Relaxed point defects in SrLaNiRuO6 (Cm)

Each is one defect in a periodic cell, named by the atoms that it adds and removes. Nearby atoms may have rearranged, and its site needn't be the most stable one. Unless it was free, the lattice is the bulk crystal's, which may come from another functional.

One interstitial He atom (HeLa6Ni6O36Ru6Sr6), relaxed in r2SCAN with the lattice free:
61
Lattice="1.5543 -8.2856 4.587 9.5879 0 0.0087 9.5879 16.5712 0.0087" pbc="T T T"
O 1.855 0 0.884
O 6.622 2.755 0.908
O 11.391 5.49 0.917
O 6.603 8.286 0.884
O 11.391 11.081 0.917
O 16.21 13.816 0.917
La 11.101 8.286 1.141
La 11.162 2.733 1.207
La 6.333 5.506 1.151
La 15.921 11.065 1.16
La 11.162 13.839 1.207
La 6.493 0 1.331
O 9.053 4.084 1.346
O 13.808 6.821 1.297
O 9.047 6.962 1.323
O 9.047 9.61 1.323
O 13.808 9.75 1.297
O 9.026 -1.405 1.364
O 9.026 1.405 1.364
O 13.82 4.17 1.36
O 13.82 12.402 1.36
O 18.641 12.487 1.355
O 4.272 -1.386 1.451
O 4.272 1.386 1.451
Ru 7.975 -2.782 2.29
Ru 3.208 0 2.282
Ru 7.975 2.782 2.29
Ru 12.74 5.504 2.287
Ru 7.939 8.286 2.266
Ru 12.74 11.068 2.287
O 16.555 6.823 3.12
O 16.555 9.748 3.12
O 6.964 -4.15 3.239
O 2.164 -4.136 3.234
O 11.756 -1.386 3.242
O 11.756 1.386 3.242
O 11.751 4.136 3.242
O 6.964 4.15 3.239
O 11.748 6.93 3.205
O 11.748 9.641 3.205
O 6.986 -1.389 3.268
O 6.986 1.389 3.268
Sr 14.138 8.286 3.27
Sr 9.546 -5.547 3.417
Sr 9.546 5.547 3.417
Sr 4.776 -2.779 3.464
Sr 9.599 0 3.458
Sr 14.364 2.779 3.473
O 4.456 -5.557 3.789
O 9.273 -2.783 3.786
O 14.063 0 3.813
O 9.273 2.783 3.786
O 14.044 5.557 3.798
O 18.8 8.286 3.817
He 15.883 8.286 4.495
Ni 6.338 -5.556 4.572
Ni 11.129 -2.771 4.58
Ni 6.334 0 4.579
Ni 11.129 2.771 4.58
Ni 15.926 5.556 4.581
Ni 11.118 8.286 4.569
